Relaxed structures from a DFT study of C on Al's site next to Ga on Al's site in Al2O3 (R-3c)

They can include metastable forms, forms that only their symmetry keeps from distorting, and reference structures, such as a clean host or a free molecule. Many lattices were held, and may come from another functional. Learned potentials proposed many of the starting structures, and made any amorphous part.

A supercell with the defect (30 Al, 1 C, 1 Ga and 48 O atoms, charge +1), relaxed in HSE06:
80
Lattice="4.7596 8.2438 0 9.5191 0 0 4.7596 -2.7479 -8.6642" pbc="T T T"
Al 9.522 -0.003 -8.407
Al 14.252 -0.017 -8.374
Al 16.683 4.097 -8.377
Al 11.902 4.151 -8.376
O 5.691 -1.365 -7.599
O 10.435 -1.39 -7.584
O 7.868 -0.104 -7.589
O 12.59 -0.088 -7.607
O 10.26 1.484 -7.583
O 14.988 1.472 -7.555
O 8.059 2.692 -7.619
O 12.819 2.77 -7.57
O 10.253 3.994 -7.606
O 15.024 3.996 -7.563
O 12.675 5.628 -7.616
O 17.371 5.601 -7.616
Al 7.144 1.359 -6.736
Al 11.889 1.386 -6.739
Al 14.291 5.493 -6.734
Al 9.522 5.472 -6.578
Al 7.164 -1.397 -6.278
Al 11.881 -1.372 -6.282
Al 9.509 2.736 -6.265
Al 14.284 2.759 -6.252
O 3.964 -1.47 -5.541
O 8.728 4.146 -5.537
O 11.07 5.482 -5.532
O 8.828 -1.497 -5.412
O 6.451 0.07 -5.386
O 11.168 0.136 -5.408
O 8.589 1.353 -5.407
O 13.298 1.46 -5.414
O 6.393 2.582 -5.401
O 11.137 2.679 -5.368
O 13.598 4.242 -5.404
O 15.779 5.488 -5.377
Ga 4.682 -0.037 -4.724
Al 7.201 4.055 -4.674
Al 11.922 4.206 -4.671
Al 9.524 -0.004 -4.583
Al 7.135 1.337 -4.084
Al 11.865 1.415 -4.086
Al 14.324 5.5 -4.092
O 3.299 0.023 -3.209
O 8.053 -0.037 -3.236
O 5.49 1.2 -3.213
O 10.223 1.288 -3.235
O 7.857 2.875 -3.238
O 12.565 2.924 -3.237
O 5.767 4.145 -3.24
O 10.172 4.367 -3.21
O 12.623 5.364 -3.241
O 8.226 5.479 -3.205
C 9.519 5.482 -3.224
O 10.161 6.597 -3.184
O 15.045 6.985 -3.238
Al 4.762 2.752 -2.425
Al 9.453 2.709 -2.344
Al 11.965 6.824 -2.344
Al 7.14 6.944 -2.339
Al 9.519 -0.004 -1.914
Al 4.708 0.081 -1.855
Al 7.1 4.038 -1.848
Al 11.994 4.123 -1.847
O 6.384 -0.162 -1.129
O 1.649 -0.1 -1.073
O 3.991 1.539 -1.084
O 8.777 1.477 -1.081
O 6.2 2.687 -1.078
O 10.953 2.788 -1.125
O 4.102 4.02 -1.089
O 8.762 4.009 -1.061
O 6.461 5.604 -1.128
O 11.185 5.57 -1.058
O 8.616 6.895 -1.062
O 13.371 6.854 -1.083
Al 7.138 1.323 -0.227
Al 2.346 1.399 -0.224
Al 4.8 5.511 -0.221
Al 9.517 5.494 -0.19

A supercell with the defect (30 Al, 1 C, 1 Ga and 48 O atoms, charge +1), relaxed in PBEsol:
80
Lattice="4.7596 8.2438 0 9.5191 0 0 4.7596 -2.7479 -8.6642" pbc="T T T"
Al 9.522 -0.004 -8.409
Al 14.253 -0.018 -8.374
Al 16.684 4.099 -8.377
Al 11.902 4.15 -8.377
O 5.689 -1.37 -7.594
O 10.435 -1.39 -7.586
O 7.866 -0.105 -7.59
O 12.588 -0.088 -7.607
O 10.259 1.485 -7.585
O 14.988 1.472 -7.554
O 8.06 2.691 -7.62
O 12.821 2.769 -7.569
O 10.251 3.996 -7.603
O 15.025 3.996 -7.562
O 12.675 5.63 -7.618
O 17.377 5.604 -7.611
Al 7.143 1.36 -6.736
Al 11.888 1.388 -6.739
Al 14.292 5.492 -6.733
Al 9.523 5.472 -6.581
Al 7.163 -1.398 -6.276
Al 11.882 -1.37 -6.279
Al 9.508 2.736 -6.264
Al 14.285 2.76 -6.25
O 3.964 -1.477 -5.525
O 8.733 4.151 -5.529
O 11.063 5.484 -5.522
O 8.826 -1.497 -5.412
O 6.455 0.07 -5.383
O 11.169 0.136 -5.408
O 8.588 1.353 -5.407
O 13.298 1.462 -5.409
O 6.394 2.583 -5.398
O 11.137 2.675 -5.368
O 13.597 4.242 -5.401
O 15.777 5.491 -5.376
Ga 4.686 -0.036 -4.726
Al 7.202 4.062 -4.668
Al 11.916 4.203 -4.665
Al 9.523 -0.004 -4.584
Al 7.137 1.341 -4.082
Al 11.868 1.409 -4.085
Al 14.319 5.499 -4.091
O 3.299 0.022 -3.21
O 8.055 -0.035 -3.236
O 5.491 1.197 -3.215
O 10.223 1.284 -3.235
O 7.858 2.876 -3.238
O 12.561 2.925 -3.239
O 5.768 4.147 -3.242
O 10.18 4.358 -3.217
O 12.622 5.364 -3.24
O 8.216 5.474 -3.21
C 9.52 5.482 -3.232
O 10.162 6.606 -3.183
O 15.042 6.985 -3.239
Al 4.761 2.752 -2.431
Al 9.458 2.71 -2.349
Al 11.962 6.828 -2.349
Al 7.14 6.937 -2.345
Al 9.52 -0.004 -1.912
Al 4.709 0.076 -1.86
Al 7.102 4.038 -1.849
Al 11.991 4.124 -1.847
O 6.386 -0.163 -1.127
O 1.65 -0.103 -1.073
O 3.99 1.54 -1.088
O 8.779 1.478 -1.079
O 6.198 2.685 -1.081
O 10.952 2.787 -1.123
O 4.104 4.019 -1.092
O 8.766 4.009 -1.062
O 6.461 5.604 -1.126
O 11.182 5.572 -1.059
O 8.616 6.891 -1.064
O 13.369 6.855 -1.081
Al 7.137 1.324 -0.229
Al 2.347 1.397 -0.226
Al 4.799 5.51 -0.224
Al 9.517 5.494 -0.192

A supercell with the defect (30 Al, 1 C, 1 Ga and 48 O atoms, charge +1), relaxed in RPBE:
80
Lattice="4.7596 8.2438 0 9.5191 0 0 4.7596 -2.7479 -8.6642" pbc="T T T"
Al 9.522 -0.003 -8.409
Al 14.253 -0.018 -8.373
Al 16.684 4.098 -8.377
Al 11.902 4.151 -8.377
O 5.684 -1.37 -7.594
O 10.432 -1.391 -7.586
O 7.868 -0.102 -7.591
O 12.591 -0.085 -7.605
O 10.262 1.482 -7.584
O 14.99 1.468 -7.552
O 8.056 2.691 -7.62
O 12.816 2.77 -7.57
O 10.252 4 -7.603
O 15.027 3.999 -7.562
O 12.678 5.626 -7.617
O 17.38 5.599 -7.613
Al 7.144 1.359 -6.735
Al 11.888 1.389 -6.737
Al 14.292 5.492 -6.732
Al 9.522 5.47 -6.581
Al 7.165 -1.4 -6.277
Al 11.879 -1.371 -6.28
Al 9.508 2.736 -6.263
Al 14.286 2.761 -6.25
O 3.957 -1.486 -5.524
O 8.733 4.149 -5.526
O 11.063 5.486 -5.519
O 8.825 -1.494 -5.412
O 6.463 0.066 -5.384
O 11.167 0.132 -5.407
O 8.594 1.354 -5.406
O 13.299 1.468 -5.409
O 6.391 2.586 -5.397
O 11.133 2.68 -5.366
O 13.594 4.239 -5.401
O 15.78 5.49 -5.375
Ga 4.688 -0.041 -4.728
Al 7.203 4.063 -4.667
Al 11.914 4.204 -4.664
Al 9.524 -0.004 -4.583
Al 7.138 1.343 -4.081
Al 11.868 1.411 -4.083
Al 14.318 5.499 -4.09
O 3.292 0.025 -3.205
O 8.05 -0.036 -3.235
O 5.495 1.204 -3.212
O 10.225 1.289 -3.235
O 7.86 2.873 -3.238
O 12.564 2.923 -3.238
O 5.764 4.146 -3.241
O 10.181 4.353 -3.227
O 12.624 5.368 -3.241
O 8.211 5.475 -3.218
C 9.519 5.48 -3.238
O 10.165 6.607 -3.192
O 15.044 6.981 -3.239
Al 4.761 2.753 -2.432
Al 9.458 2.71 -2.348
Al 11.962 6.828 -2.348
Al 7.139 6.937 -2.344
Al 9.519 -0.004 -1.912
Al 4.707 0.079 -1.859
Al 7.102 4.037 -1.848
Al 11.993 4.124 -1.847
O 6.383 -0.161 -1.128
O 1.647 -0.099 -1.071
O 3.987 1.539 -1.087
O 8.777 1.475 -1.079
O 6.203 2.684 -1.079
O 10.956 2.788 -1.123
O 4.104 4.024 -1.092
O 8.764 4.013 -1.062
O 6.46 5.601 -1.127
O 11.18 5.568 -1.059
O 8.62 6.891 -1.064
O 13.374 6.854 -1.082
Al 7.137 1.322 -0.229
Al 2.346 1.399 -0.225
Al 4.8 5.511 -0.223
Al 9.517 5.494 -0.192

A supercell with the defect (30 Al, 1 C, 1 Ga and 48 O atoms, charge +1), relaxed in r2SCAN:
80
Lattice="4.7596 8.2438 0 9.5191 0 0 4.7596 -2.7479 -8.6642" pbc="T T T"
Al 9.523 -0.003 -8.408
Al 14.253 -0.017 -8.375
Al 16.683 4.098 -8.38
Al 11.902 4.15 -8.379
O 5.689 -1.366 -7.597
O 10.434 -1.39 -7.585
O 7.869 -0.103 -7.589
O 12.591 -0.088 -7.606
O 10.261 1.483 -7.583
O 14.989 1.471 -7.555
O 8.059 2.693 -7.619
O 12.819 2.769 -7.57
O 10.254 3.995 -7.604
O 15.025 3.997 -7.563
O 12.675 5.627 -7.616
O 17.373 5.601 -7.614
Al 7.144 1.36 -6.735
Al 11.889 1.386 -6.737
Al 14.291 5.493 -6.733
Al 9.523 5.471 -6.577
Al 7.163 -1.397 -6.278
Al 11.881 -1.372 -6.281
Al 9.509 2.737 -6.265
Al 14.285 2.759 -6.252
O 3.963 -1.472 -5.536
O 8.729 4.147 -5.534
O 11.069 5.482 -5.528
O 8.826 -1.495 -5.412
O 6.455 0.069 -5.387
O 11.168 0.134 -5.408
O 8.591 1.353 -5.407
O 13.298 1.463 -5.412
O 6.392 2.584 -5.4
O 11.136 2.679 -5.368
O 13.597 4.241 -5.404
O 15.779 5.489 -5.377
Ga 4.684 -0.037 -4.719
Al 7.201 4.057 -4.67
Al 11.921 4.205 -4.668
Al 9.523 -0.004 -4.582
Al 7.136 1.339 -4.085
Al 11.866 1.414 -4.087
Al 14.323 5.499 -4.093
O 3.297 0.023 -3.208
O 8.052 -0.036 -3.236
O 5.492 1.201 -3.212
O 10.224 1.287 -3.235
O 7.858 2.875 -3.238
O 12.565 2.923 -3.237
O 5.766 4.146 -3.239
O 10.174 4.361 -3.214
O 12.623 5.365 -3.241
O 8.221 5.479 -3.208
C 9.52 5.482 -3.23
O 10.163 6.601 -3.185
O 15.043 6.984 -3.238
Al 4.762 2.752 -2.423
Al 9.454 2.709 -2.344
Al 11.965 6.826 -2.345
Al 7.139 6.942 -2.34
Al 9.519 -0.004 -1.914
Al 4.708 0.08 -1.858
Al 7.1 4.038 -1.85
Al 11.994 4.123 -1.849
O 6.384 -0.161 -1.128
O 1.649 -0.1 -1.073
O 3.992 1.538 -1.083
O 8.777 1.477 -1.081
O 6.201 2.688 -1.078
O 10.955 2.788 -1.125
O 4.101 4.02 -1.089
O 8.763 4.01 -1.062
O 6.46 5.603 -1.127
O 11.183 5.57 -1.059
O 8.617 6.893 -1.063
O 13.372 6.854 -1.083
Al 7.138 1.324 -0.226
Al 2.347 1.398 -0.223
Al 4.799 5.511 -0.22
Al 9.517 5.493 -0.189
